Relaxed structures: P42/nmc ZrO2(001) on Fm-3m ScN(100)

4 cells of ZrO2(001) on 5 of ScN(100), with [010] along [01-3]; the film is strained by −1.0% and −1.0% in the plane and +0.6% along its normal. The learned potential PET-MAD placed the film on the substrate, for up to three pairs of terminations. DFT then relaxed up to 6 Å on each side of the interface, with the rest of the substrate held and the rest of the film rigid, and the same atoms of each slab alone.

The interface (50 N, 56 O, 50 Sc and 28 Zr atoms), relaxed in r2SCAN+rVV10:
184
Lattice="3.1844 6.3688 0 -6.3688 3.1844 0 0 0 53.76" pbc="T T F"
Sc -1.592 1.591 7.078
N -3.184 3.183 7.05
N 0 3.183 7.05
Sc -4.777 4.775 7.078
Sc -1.592 4.775 7.078
Sc 1.592 4.775 7.078
N -3.184 6.367 7.05
N 0 6.367 7.05
Sc -1.592 7.959 7.078
N -3.184 9.552 7.05
N -1.594 1.591 9.235
N -4.778 4.775 9.235
N -1.594 4.775 9.235
N 1.591 4.775 9.235
N -1.594 7.96 9.235
Sc -6.366 3.185 9.251
Sc -3.182 3.185 9.251
Sc 0.003 3.185 9.251
Sc -3.182 6.369 9.251
Sc 0.003 6.369 9.251
N 0 0 11.47
Sc -1.592 1.592 11.47
N -3.184 3.184 11.47
N 0 3.184 11.47
Sc -4.777 4.777 11.47
Sc -1.592 4.777 11.47
Sc 1.592 4.777 11.47
N -3.184 6.369 11.47
N 0 6.369 11.47
Sc -1.592 7.961 11.47
Sc 0 0 13.722
N -1.592 1.592 13.722
Sc -3.184 3.184 13.722
Sc 0 3.184 13.722
N -4.777 4.777 13.722
N -1.592 4.777 13.722
N 1.592 4.777 13.722
Sc -3.184 6.369 13.722
Sc 0 6.369 13.722
N -1.592 7.961 13.722
N 0 0 15.973
Sc -1.592 1.592 15.973
N -3.184 3.184 15.973
N 0 3.184 15.973
Sc -4.777 4.777 15.973
Sc -1.592 4.777 15.973
Sc 1.592 4.777 15.973
N -3.184 6.369 15.973
N 0 6.369 15.973
Sc -1.592 7.961 15.973
Sc 0 0 18.225
N -1.592 1.592 18.225
Sc -3.184 3.184 18.225
Sc 0 3.184 18.225
N -4.777 4.777 18.225
N -1.592 4.777 18.225
N 1.592 4.777 18.225
Sc -3.184 6.369 18.225
Sc 0 6.369 18.225
N -1.592 7.961 18.225
N 0 0 20.477
Sc -1.592 1.592 20.477
N -3.184 3.184 20.477
N 0 3.184 20.477
Sc -4.777 4.777 20.477
Sc -1.592 4.777 20.477
Sc 1.592 4.777 20.477
N -3.184 6.369 20.477
N 0 6.369 20.477
Sc -1.592 7.961 20.477
N -1.597 1.588 22.72
Sc -6.366 3.183 22.71
Sc -3.183 3.183 22.711
Sc -0.004 3.184 22.711
N -4.773 4.776 22.709
N -1.594 4.775 22.716
N 1.587 4.775 22.698
Sc -3.183 6.369 22.71
Sc -0.001 6.37 22.71
N -1.586 7.969 22.715
N -6.364 3.186 24.937
N -0.032 3.175 24.936
Sc -4.78 4.77 24.944
Sc 1.589 4.784 24.933
N -3.163 6.376 24.918
Sc -1.597 1.588 24.957
N -3.17 3.177 24.98
Sc -1.6 4.777 24.951
N -0.011 6.378 24.955
Sc -1.573 7.96 24.958
Sc 0.024 3.195 27.14
N 1.562 4.734 27.073
N -4.765 4.822 27.133
Sc -3.232 6.379 27.115
Sc -3.19 3.221 27.23
Sc 0.013 6.316 27.211
Sc -3.159 9.527 27.161
N -1.56 1.519 27.299
N -1.632 4.795 27.27
N -1.565 8.024 27.262
O -0.341 3.237 29.221
O -3.008 6.513 29.158
O -0.06 6.481 29.283
O -3.164 9.513 29.251
O -3.006 2.949 29.398
Zr -1.412 1.346 29.566
Zr -1.588 8.122 29.67
Zr -1.765 4.901 29.812
Zr 1.508 3.105 30.136
O -3.53 4.957 31.072
O -1.598 6.621 31.2
O 0.282 1.923 31.312
O 1.894 4.541 31.364
O -2.156 1.141 31.598
O -5.093 2.611 31.592
O -0.826 4.29 31.596
Zr 0.27 5.809 32.497
Zr -4.52 4.176 32.639
Zr -1.15 2.574 32.78
Zr -2.789 7.505 32.753
O -2.87 3.493 33.62
O 1.876 5.22 33.735
O 0.431 1.829 33.839
O -1.131 6.623 33.757
O -3.585 5.957 34.116
O -0.458 4.174 34.21
O -2.065 8.95 34.188
O -1.96 1.241 34.276
Zr -0.436 0.28 35.262
Zr -3.62 1.872 35.262
Zr 1.156 3.465 35.262
Zr -2.028 5.057 35.262
O 0.361 1.872 36.311
O -2.823 3.464 36.311
O 1.953 5.056 36.311
O -1.231 6.649 36.311
O -2.028 1.076 36.829
O -5.212 2.668 36.829
O -0.436 4.26 36.829
O -3.62 5.852 36.829
Zr -1.232 2.667 37.878
Zr -4.416 4.26 37.878
Zr 0.36 5.852 37.878
Zr -2.824 7.444 37.878
O 0.361 1.873 38.927
O -2.823 3.465 38.927
O 1.953 5.057 38.927
O -1.231 6.65 38.927
O -2.029 1.075 39.444
O -5.213 2.667 39.444
O -0.436 4.259 39.444
O -3.621 5.852 39.444
Zr -0.436 0.28 40.493
Zr -3.62 1.872 40.493
Zr 1.156 3.465 40.493
Zr -2.028 5.057 40.493
O 0.363 1.872 41.514
O -2.821 3.464 41.514
O 1.956 5.056 41.514
O -1.229 6.648 41.514
O -2.027 1.078 42.107
O -5.211 2.67 42.107
O -0.435 4.262 42.107
O -3.619 5.854 42.107
Zr -1.242 2.674 43.124
Zr -4.426 4.266 43.124
Zr 0.35 5.858 43.124
Zr -2.834 7.45 43.124
O 0.36 1.894 44.109
O -2.824 3.486 44.109
O 1.952 5.078 44.109
O -1.232 6.67 44.109
O -2.027 1.099 44.823
O -5.211 2.692 44.823
O -0.435 4.284 44.823
O -3.619 5.876 44.823
Zr -0.437 0.299 45.778
Zr -3.622 1.891 45.778
Zr 1.155 3.484 45.778
Zr -2.03 5.076 45.778
O 0.354 1.894 46.741
O -2.831 3.487 46.741
O 1.946 5.079 46.741
O -1.238 6.671 46.741

The strained slab of P42/nmc ZrO2(001) alone (56 O and 28 Zr atoms), relaxed in r2SCAN+rVV10:
84
Lattice="3.1844 6.3688 0 -6.3688 3.1844 0 0 0 32" pbc="T T F"
O -2.418 1.278 7.131
O -5.603 2.869 7.13
O -0.382 4.239 7.141
O -3.565 5.833 7.141
Zr -0.849 0.493 8.075
Zr -4.034 2.084 8.074
Zr 1.237 3.43 8.089
Zr -1.947 5.022 8.09
O 0.18 1.968 9.025
O -3.007 3.56 9.023
O 1.77 5.154 9.023
O -1.411 6.745 9.025
O -2.12 1.128 9.798
O -5.306 2.72 9.798
O -0.648 4.372 9.805
O -3.83 5.964 9.804
Zr -1.232 2.676 10.774
Zr -4.417 4.269 10.772
Zr 0.357 5.857 10.772
Zr -2.826 7.449 10.774
O 0.348 1.881 11.786
O -2.838 3.474 11.785
O 1.94 5.068 11.785
O -1.244 6.66 11.786
O -2.031 1.082 12.376
O -5.217 2.672 12.375
O -0.435 4.262 12.374
O -3.619 5.856 12.374
Zr -0.439 0.275 13.399
Zr -3.624 1.867 13.399
Zr 1.153 3.459 13.399
Zr -2.032 5.052 13.399
O 0.358 1.867 14.448
O -2.826 3.459 14.448
O 1.95 5.051 14.448
O -1.234 6.644 14.448
O -2.031 1.071 14.966
O -5.215 2.663 14.966
O -0.439 4.255 14.966
O -3.623 5.847 14.966
Zr -1.235 2.662 16.015
Zr -4.42 4.254 16.015
Zr 0.357 5.847 16.015
Zr -2.828 7.439 16.015
O 0.358 1.868 17.064
O -2.827 3.46 17.064
O 1.95 5.052 17.064
O -1.234 6.644 17.064
O -2.032 1.07 17.582
O -5.216 2.662 17.582
O -0.44 4.254 17.582
O -3.624 5.846 17.582
Zr -0.439 0.275 18.63
Zr -3.624 1.867 18.63
Zr 1.153 3.459 18.63
Zr -2.032 5.052 18.63
O 0.36 1.866 19.651
O -2.824 3.459 19.651
O 1.952 5.051 19.651
O -1.232 6.643 19.651
O -2.03 1.073 20.244
O -5.215 2.665 20.244
O -0.438 4.257 20.244
O -3.623 5.849 20.244
Zr -1.245 2.669 21.261
Zr -4.43 4.261 21.261
Zr 0.347 5.853 21.261
Zr -2.837 7.445 21.261
O 0.357 1.889 22.246
O -2.828 3.481 22.246
O 1.949 5.073 22.246
O -1.235 6.665 22.246
O -2.03 1.094 22.96
O -5.215 2.687 22.96
O -0.438 4.279 22.96
O -3.622 5.871 22.96
Zr -0.441 0.294 23.915
Zr -3.625 1.886 23.915
Zr 1.151 3.479 23.915
Zr -2.033 5.071 23.915
O 0.35 1.889 24.878
O -2.834 3.481 24.878
O 1.942 5.074 24.878
O -1.242 6.666 24.878
